Relaxed surfaces of Zr6CO (R32)

Miller indices refer to the conventional cell with roughly a = 5.7 Å, c = 31.6 Å. A slab's termination, or an adsorbate's site, needn't be the most stable one. Unless it was free, the lattice is the bulk crystal's, which may come from another functional.

A (0001) slab with Zr9O2 beyond the crystal's formula (C2O4Zr21), relaxed in r2SCAN:
27
Lattice="5.6928 0 0 -2.8464 4.9301 0 0 0 33.6047" pbc="T T F"
O 0 0 8.028
Zr 1.844 0 8.976
Zr -0.922 1.596 8.976
Zr 1.925 3.333 8.976
Zr 0.911 1.671 11.504
Zr -1.855 3.305 11.504
Zr 0.944 4.884 11.504
C 0 3.287 12.865
Zr -0.884 1.663 14.192
Zr 1.848 3.334 14.192
Zr -0.965 4.864 14.192
O 0 0 15.512
Zr 0.887 1.643 16.802
Zr -1.867 3.34 16.802
Zr 0.98 4.877 16.802
O 0 3.287 18.093
Zr -0.884 1.624 19.412
Zr 1.882 3.353 19.412
Zr -0.998 4.883 19.412
C 0 0 20.74
Zr 0.911 1.616 22.101
Zr -1.903 3.333 22.101
Zr 0.991 4.912 22.101
Zr -0.922 1.69 24.629
Zr 1.844 3.286 24.629
Zr -0.921 4.884 24.629
O 0 3.287 25.577

A (0001) slab with Zr3O2 beyond the crystal's formula (C2O4Zr15), relaxed in r2SCAN:
21
Lattice="5.6928 0 0 -2.8464 4.9301 0 0 0 28.1852" pbc="T T F"
O 0 0 7.877
Zr 0.862 1.615 8.847
Zr -1.879 3.376 8.847
Zr 1.017 4.869 8.847
O 0 3.287 10.132
Zr -0.876 1.618 11.405
Zr 1.883 3.362 11.405
Zr -1.007 4.88 11.405
C 0 0 12.747
Zr 3.825 0.052 14.093
Zr 0.979 1.591 14.093
Zr 3.735 3.287 14.093
C 2.846 1.643 15.438
Zr 1.97 0.025 16.78
Zr 4.686 1.694 16.78
Zr 1.883 3.212 16.78
O 0 3.287 18.053
Zr 3.708 0.029 19.338
Zr 1.017 1.705 19.338
Zr 3.814 3.197 19.338
O 2.846 1.643 20.309

A (0001) slab with Zr3 beyond the crystal's formula (C2O2Zr15), relaxed in r2SCAN:
19
Lattice="5.6928 0 0 -2.8464 4.9301 0 0 0 25.5967" pbc="T T F"
Zr 0.918 1.724 7.565
Zr -1.812 3.273 7.565
Zr 0.894 4.863 7.565
C 0 3.287 8.878
Zr -0.886 1.647 10.163
Zr 1.864 3.339 10.163
Zr -0.977 4.874 10.163
O 0 0 11.505
Zr 0.895 1.643 12.798
Zr -1.871 3.333 12.798
Zr 0.976 4.884 12.798
O 0 3.287 14.092
Zr -0.886 1.64 15.433
Zr 1.869 3.342 15.433
Zr -0.983 4.878 15.433
C 0 0 16.719
Zr 3.881 0.014 18.031
Zr 0.918 1.562 18.031
Zr 3.74 3.354 18.031

A (0001) slab with Zr18O2 beyond the crystal's formula (C6O8Zr54), relaxed in r2SCAN:
68
Lattice="5.6928 0 0 0 9.8601 0 0 0 36.1933" pbc="T T F"
Zr 3.796 6.633 7.621
Zr 1.013 8.19 7.618
Zr 3.746 9.823 7.614
Zr 3.772 3.28 7.739
Zr 0.915 1.696 7.758
Zr 0.911 4.876 7.754
C 2.851 8.222 8.886
Zr 4.75 1.621 10.177
Zr 1.927 3.305 10.206
Zr 4.695 4.913 10.163
Zr 1.964 6.566 10.17
Zr 4.709 8.273 10.176
Zr 1.874 9.813 10.183
O 0.009 0.012 11.517
O 2.834 4.922 11.52
Zr 0.885 1.639 12.829
Zr 3.826 3.338 12.823
Zr 0.975 4.88 12.825
Zr 3.749 6.573 12.803
Zr 0.977 8.264 12.81
Zr 3.821 9.819 12.808
O 5.692 3.288 14.104
O 2.85 8.216 14.094
Zr 4.815 1.63 15.432
Zr 1.875 3.354 15.431
Zr 4.697 4.875 15.433
Zr 1.971 6.558 15.423
Zr 4.72 8.288 15.427
Zr 1.848 9.806 15.424
C 0.002 0.002 16.746
C 2.843 4.93 16.746
Zr 3.823 0.054 18.092
Zr 0.976 1.589 18.102
Zr 3.731 3.288 18.099
Zr 0.982 4.982 18.101
Zr 3.829 6.521 18.092
Zr 0.885 8.215 18.094
C 2.848 1.642 19.447
C 5.69 6.573 19.447
Zr 1.968 0.014 20.761
Zr 4.694 1.698 20.769
Zr 1.874 3.216 20.767
Zr 4.818 4.945 20.771
Zr 1.85 6.628 20.76
Zr 4.722 8.149 20.762
O 0.003 3.287 22.099
O 2.846 8.215 22.089
Zr 3.731 0.004 23.364
Zr 0.975 1.685 23.385
Zr 3.823 3.24 23.384
Zr 0.903 4.931 23.39
Zr 3.821 6.623 23.369
Zr 0.98 8.166 23.37
O 2.856 1.631 24.676
O 5.68 6.581 24.673
Zr 1.903 0.022 26.016
Zr 4.721 1.69 26.011
Zr 1.862 3.23 26.017
Zr 4.811 4.937 26.024
Zr 1.849 6.59 26.03
Zr 4.773 8.199 25.987
C 0.005 3.282 27.307
Zr 3.758 6.627 28.439
Zr 3.762 9.808 28.436
Zr 0.925 8.223 28.455
Zr 0.9 1.68 28.58
Zr 3.859 3.314 28.575
Zr 0.95 4.871 28.572
